Relaxed point defects in MgZr4O9 (C2/m)

Each is one defect in a periodic cell, named by the atoms that it adds and removes. Nearby atoms may have rearranged, and its site needn't be the most stable one. Unless it was free, the lattice is the bulk crystal's, which may come from another functional.

One interstitial H atom (HMg8O72Zr32, charge -1), loosely relaxed in r2SCAN:
113
Lattice="-0.1348 -6.8468 5.9769 0.1348 -6.8468 -5.9769 16.1431 -5.1351 -0.0255" pbc="T T T"
Zr 9.596 -10.27 -5.29
O 5.454 -8.563 -5.002
O 12.841 -10.271 -4.914
Zr 3.338 -8.569 -4.919
O 10.464 -8.558 -4.558
O 15.645 -12.211 -4.225
Zr 13.672 -12.012 -4.082
O 4.048 -10.284 -3.605
Zr 6.127 -10.272 -3.603
O 4.051 -6.843 -3.601
Zr 6.121 -6.844 -3.604
O 2.053 -8.556 -3.285
O 2.058 -5.133 -3.282
O 9.295 -10.27 -3.126
O 9.289 -6.852 -3.133
Mg 0.089 -5.136 -3.109
Mg 16.208 -13.729 -3.003
O 6.986 -11.981 -2.859
O 6.98 -8.558 -2.86
O 14.215 -13.75 -2.687
O 14.278 -10.27 -2.748
Zr 10.154 -11.98 -2.385
O 12.241 -11.98 -2.382
Zr 10.155 -8.559 -2.387
O 12.242 -8.561 -2.384
Zr 2.601 -10.248 -1.904
Zr 2.597 -6.838 -1.927
Zr 2.597 -3.431 -1.929
O 0.594 -10.199 -1.772
O 0.583 -6.83 -1.801
O 0.583 -3.434 -1.8
O 5.81 -13.692 -1.434
O 5.81 -10.269 -1.434
O 5.822 -6.843 -1.433
Zr 12.94 -13.699 -1.073
O 3.424 -11.981 -1.078
Zr 12.978 -10.27 -1.098
O 3.468 -8.522 -1.082
Zr 12.94 -6.842 -1.074
O 3.433 -5.134 -1.05
O 10.822 -13.692 -0.99
O 10.846 -10.27 -0.989
O 10.823 -6.849 -0.992
O 8.761 -15.401 -0.721
Zr 6.671 -11.98 -0.695
O 8.769 -11.978 -0.73
Zr 6.675 -8.558 -0.7
O 8.769 -8.563 -0.73
Zr 6.673 -5.135 -0.694
O 8.764 -5.138 -0.722
O 13.979 -15.406 -0.363
O 14.047 -11.988 -0.387
O 14.047 -8.552 -0.387
O 13.978 -5.136 -0.365
Mg 16.118 -18.698 -0.016
Mg 16.127 -15.534 -0.011
Mg 16.139 -12.012 -0.033
Mg 16.141 -8.527 -0.032
O 2.199 -13.746 0.336
O 2.196 -10.214 0.336
O 2.093 -6.847 0.36
O 2.093 -3.422 0.361
H 0.304 -11.985 0.498
O 7.37 -13.686 0.708
Zr 9.459 -13.693 0.683
O 7.371 -10.271 0.706
Zr 9.464 -10.271 0.675
O 7.377 -6.848 0.712
Zr 9.464 -6.846 0.682
O 7.374 -3.425 0.713
Zr 3.166 -11.981 1.032
O 5.3 -11.981 0.964
O 12.717 -10.27 1.034
O 5.321 -8.551 0.974
O 5.311 -5.136 0.972
O 12.688 -13.666 1.058
Zr 3.204 -8.546 1.058
O 12.686 -6.874 1.058
Zr 3.178 -5.135 1.077
O 10.317 -11.981 1.417
O 10.318 -8.56 1.417
O 10.331 -5.135 1.42
O 15.512 -15.179 1.754
O 15.555 -11.93 1.761
O 15.554 -8.611 1.761
Zr 13.539 -15.375 1.894
Zr 13.545 -11.969 1.916
Zr 13.544 -8.57 1.916
O 3.918 -10.27 2.374
Zr 5.989 -10.27 2.371
O 3.914 -6.832 2.373
Zr 5.994 -6.844 2.373
O 1.919 -8.559 2.691
O 1.892 -5.134 2.707
O 9.147 -10.27 2.842
O 9.156 -6.841 2.845
Mg -0.069 -8.523 3.001
Mg -0.068 -5.135 3.005
O 6.849 -11.981 3.111
O 6.849 -8.557 3.118
O 14.08 -13.638 3.29
O 14.097 -10.27 3.294
Zr 9.999 -11.981 3.586
O 12.073 -11.966 3.589
Zr 9.999 -8.559 3.587
O 12.073 -8.574 3.59
Zr 2.467 -6.869 4.073
O 0.46 -6.917 4.206
O 5.687 -10.273 4.543
Zr 12.787 -10.27 4.918
O 3.334 -8.594 4.895
O 10.672 -10.269 4.996
Zr 6.535 -8.558 5.278

One interstitial H atom (HMg16O144Zr64, charge +1), relaxed in r2SCAN:
225
Lattice="0 -13.6935 0 -0.2697 -6.8468 11.9538 -16.1431 -1.7117 0.0255" pbc="T T T"
Mg -16.109 -15.405 0.077
O -14.064 -11.983 0.385
O -14.055 -8.56 0.379
O -14.062 -5.139 0.384
O -14.047 -1.714 0.401
O -8.778 -11.987 0.726
Zr -6.681 -11.982 0.7
O -8.779 -8.56 0.721
Zr -6.682 -8.558 0.697
O -8.777 -5.131 0.726
Zr -6.681 -5.134 0.698
O -8.776 -1.711 0.73
Zr -6.679 -1.711 0.701
O -10.852 -13.701 0.997
O -10.845 -10.277 0.991
O -10.843 -6.843 0.993
O -10.85 -3.418 0.998
Zr -12.961 -13.683 1.085
O -3.426 -11.988 1.077
Zr -12.955 -10.268 1.082
O -3.459 -8.549 1.057
Zr -12.954 -6.852 1.082
O -3.458 -5.142 1.057
Zr -12.96 -3.438 1.085
O -3.425 -1.703 1.077
O -5.808 -13.693 1.44
O -5.806 -10.27 1.438
O -5.82 -6.847 1.439
O -5.803 -3.423 1.439
O -0.605 -10.162 1.752
O -0.593 -6.846 1.781
O -0.602 -3.526 1.753
Zr -2.601 -13.691 1.939
O -0.52 -13.679 1.882
Zr -2.646 -10.242 1.911
Zr -2.617 -6.845 1.924
Zr -2.644 -3.449 1.911
O -12.256 -15.407 2.407
Zr -10.144 -15.406 2.393
O -12.251 -11.989 2.39
Zr -10.15 -11.984 2.39
O -12.239 -8.561 2.38
Zr -10.146 -8.56 2.39
O -12.248 -5.133 2.39
Zr -10.147 -5.135 2.391
O -14.278 -13.688 2.73
O -14.233 -10.264 2.723
O -14.232 -6.858 2.723
O -14.276 -3.436 2.727
O -6.988 -15.403 2.863
O -6.989 -11.984 2.862
O -6.993 -8.561 2.862
O -6.99 -5.131 2.862
Mg -0.071 -11.647 2.951
Mg -0.073 -8.5 2.983
Mg -0.072 -5.194 2.984
Mg -0.068 -2.048 2.962
O -9.297 -13.695 3.136
O -9.296 -10.274 3.135
O -9.294 -6.846 3.136
O -9.294 -3.424 3.137
H -16.194 -15.406 3.163
O -1.999 -15.43 3.274
O -2.002 -11.951 3.276
O -2.055 -8.545 3.276
O -2.054 -5.145 3.275
Zr -6.128 -13.693 3.605
O -4.015 -13.693 3.596
Zr -6.141 -10.271 3.608
O -4.04 -10.27 3.609
Zr -6.142 -6.846 3.608
O -4.048 -6.845 3.618
Zr -6.138 -3.421 3.609
O -4.037 -3.42 3.609
Zr -13.634 -15.408 4.056
Zr -13.647 -11.958 4.088
Zr -13.669 -8.56 4.073
Zr -13.644 -5.164 4.087
O -15.763 -15.419 4.152
O -15.686 -11.897 4.229
O -15.694 -8.56 4.217
O -15.684 -5.228 4.231
O -10.479 -15.406 4.559
O -10.481 -11.983 4.559
O -10.468 -8.56 4.559
O -10.478 -5.136 4.56
O -12.845 -17.113 4.921
Zr -3.32 -15.414 4.909
O -12.846 -13.702 4.92
Zr -3.321 -11.971 4.909
O -12.832 -10.265 4.941
Zr -3.334 -8.551 4.917
O -12.83 -6.857 4.941
Zr -3.332 -5.141 4.917
O -5.431 -15.397 4.999
O -5.432 -11.989 4.998
O -5.444 -8.561 5.006
O -5.443 -5.13 5.006
Zr -9.605 -17.117 5.299
O -7.508 -17.111 5.273
Zr -9.604 -13.693 5.298
O -7.508 -13.695 5.267
Zr -9.605 -10.272 5.3
O -7.509 -10.276 5.272
Zr -9.605 -6.848 5.301
O -7.509 -6.845 5.277
O -2.222 -17.121 5.612
O -2.223 -13.692 5.599
O -2.224 -10.262 5.614
O -2.229 -6.846 5.623
Mg -0.172 -13.694 5.953
Mg -0.137 -10.236 5.987
Mg -16.274 -8.559 6.006
Mg -0.135 -3.459 5.988
O -14.234 -15.407 6.277
O -14.171 -11.982 6.344
O -14.17 -5.138 6.344
O -14.18 -8.56 6.352
O -8.91 -15.404 6.702
Zr -6.813 -15.404 6.675
O -8.908 -11.986 6.7
Zr -6.812 -11.983 6.674
O -8.904 -8.56 6.705
Zr -6.81 -8.558 6.682
O -8.907 -5.132 6.704
Zr -6.811 -5.134 6.682
O -10.982 -17.119 6.967
O -3.552 -15.406 7.027
O -10.982 -13.693 6.966
O -3.553 -11.979 7.027
O -10.973 -10.271 6.977
O -3.559 -8.555 7.046
O -10.972 -6.849 6.977
O -3.557 -5.136 7.045
Zr -13.091 -17.122 7.057
Zr -13.091 -13.691 7.056
Zr -13.081 -10.265 7.072
Zr -13.081 -6.855 7.072
O -5.941 -17.115 7.416
O -5.943 -13.693 7.415
O -5.941 -10.272 7.417
O -5.936 -6.846 7.423
O -0.725 -13.693 7.748
O -0.722 -17.125 7.766
O -0.723 -10.261 7.766
O -0.713 -6.846 7.769
Zr -2.737 -17.118 7.902
Zr -2.742 -13.693 7.896
Zr -2.738 -10.267 7.902
Zr -2.73 -6.846 7.908
O -12.4 -15.407 8.332
O -12.385 -18.827 8.36
Zr -10.284 -18.83 8.366
Zr -10.292 -15.406 8.358
O -12.385 -11.987 8.359
Zr -10.284 -11.982 8.364
O -12.379 -8.56 8.368
Zr -10.278 -8.56 8.369
O -14.383 -17.112 8.676
O -14.383 -13.702 8.677
O -14.379 -10.268 8.697
O -14.379 -6.853 8.697
O -7.119 -18.83 8.844
O -7.127 -15.406 8.834
O -7.128 -11.98 8.834
O -7.118 -8.555 8.844
Mg -0.208 -15.402 8.951
Mg -0.208 -11.986 8.951
Mg -0.205 -8.553 8.975
Mg -0.205 -5.141 8.975
O -9.436 -17.115 9.108
O -9.436 -13.697 9.108
O -9.428 -10.272 9.116
O -9.429 -6.846 9.116
O -2.172 -18.831 9.274
O -2.177 -15.402 9.257
O -2.178 -11.982 9.257
O -2.171 -8.554 9.274
Zr -6.271 -17.115 9.585
O -4.172 -17.119 9.592
Zr -6.28 -13.693 9.582
O -4.179 -13.693 9.582
Zr -6.272 -10.271 9.586
O -4.173 -10.266 9.593
Zr -6.262 -6.846 9.594
O -4.157 -6.846 9.616
Zr -13.825 -15.407 10.046
Zr -13.818 -18.829 10.05
Zr -13.818 -11.985 10.05
Zr -13.817 -8.56 10.06
O -15.832 -18.819 10.179
O -15.839 -15.406 10.187
O -15.832 -11.994 10.179
O -15.832 -8.56 10.222
O -10.614 -18.831 10.535
O -10.622 -15.407 10.529
O -10.613 -11.982 10.534
O -10.611 -8.559 10.537
O -13 -20.54 10.923
Zr -3.464 -18.829 10.897
O -12.999 -17.118 10.907
Zr -3.477 -15.397 10.879
O -12.998 -13.697 10.907
Zr -3.477 -11.989 10.879
O -12.998 -10.275 10.922
Zr -3.463 -8.557 10.897
O -5.573 -18.827 10.988
O -5.585 -15.403 10.975
O -5.584 -11.983 10.974
O -5.572 -8.559 10.988
O -7.649 -17.12 11.248
O -7.652 -13.693 11.247
Zr -9.74 -20.541 11.275
O -7.644 -20.541 11.25
Zr -9.744 -17.118 11.27
Zr -9.746 -13.695 11.27
Zr -9.741 -10.271 11.275
O -7.646 -10.267 11.251
O -2.386 -17.112 11.6
O -2.375 -13.692 11.6
O -2.384 -10.274 11.6
O -2.322 -20.54 11.663
Mg -0.299 -17.079 11.921
Mg -0.28 -13.694 11.948
Mg -0.297 -10.309 11.921
